Relaxed surfaces of HfPbO4 (Cmmm)

Miller indices refer to the conventional cell with roughly a = 7.0 Å, b = 6.9 Å, c = 3.3 Å. A slab's termination, or an adsorbate's site, needn't be the most stable one. Unless it was free, the lattice is the bulk crystal's, which may come from another functional.

A (110) slab (3 Hf, 12 O and 3 Pb atoms), relaxed in r2SCAN+rVV10 with the first 8 atoms held:
18
Lattice="3.2814 0 0 0 4.9136 0 0 0 29.1923" pbc="T T F"
O 0 3.484 11.865
O 1.641 0.957 12.414
Hf 0 0.044 13.331
O 1.641 4.043 14.249
O 0 1.516 14.798
Pb 1.641 2.511 15.788
O 0 3.506 16.779
O 1.641 0.979 17.327
O 1.641 0.667 7.493
Hf 0 0.091 8.45
O 1.641 3.799 9.25
O 0 1.37 9.943
Pb 1.641 2.487 10.883
Hf 0 0.064 18.246
O 1.641 4.033 19.14
O 0 1.432 19.8
Pb 1.641 2.583 20.729
O 0 3.258 21.834

A (010) slab (7 Hf, 28 O and 7 Pb atoms), relaxed in r2SCAN+rVV10 with the first 8 atoms held:
42
Lattice="3.2814 0 0 0 6.9642 0 0 0 38.3909" pbc="T T F"
O 1.641 0 17.024
O 1.641 3.482 17.9
Pb 1.641 0 19.195
O 0 1.404 19.195
Hf 0 3.482 19.195
O 0 5.56 19.195
O 1.641 3.482 20.491
O 1.641 0 21.367
O 1.641 0 7.5
Hf 0 0 8.601
O 0 2.141 8.597
O 0 4.823 8.597
Pb 1.641 3.482 8.913
O 1.641 0 10.069
O 1.641 3.482 11
Pb 1.641 0 12.19
O 0 1.422 12.277
Hf 0 3.482 12.35
O 0 5.542 12.277
O 1.641 3.482 13.592
O 1.641 0 14.407
Hf 0 0 15.699
O 0 2.084 15.727
O 0 4.88 15.727
Pb 1.641 3.482 15.76
Pb 1.641 3.482 22.631
Hf 0 0 22.691
O 0 2.084 22.664
O 0 4.88 22.664
O 1.641 0 23.983
O 1.641 3.482 24.799
Hf 0 3.482 26.041
O 0 1.422 26.114
O 0 5.542 26.114
Pb 1.641 0 26.2
O 1.641 3.482 27.391
O 1.641 0 28.322
Pb 1.641 3.482 29.478
Hf 0 0 29.79
O 0 2.141 29.794
O 0 4.823 29.794
O 1.641 0 30.891
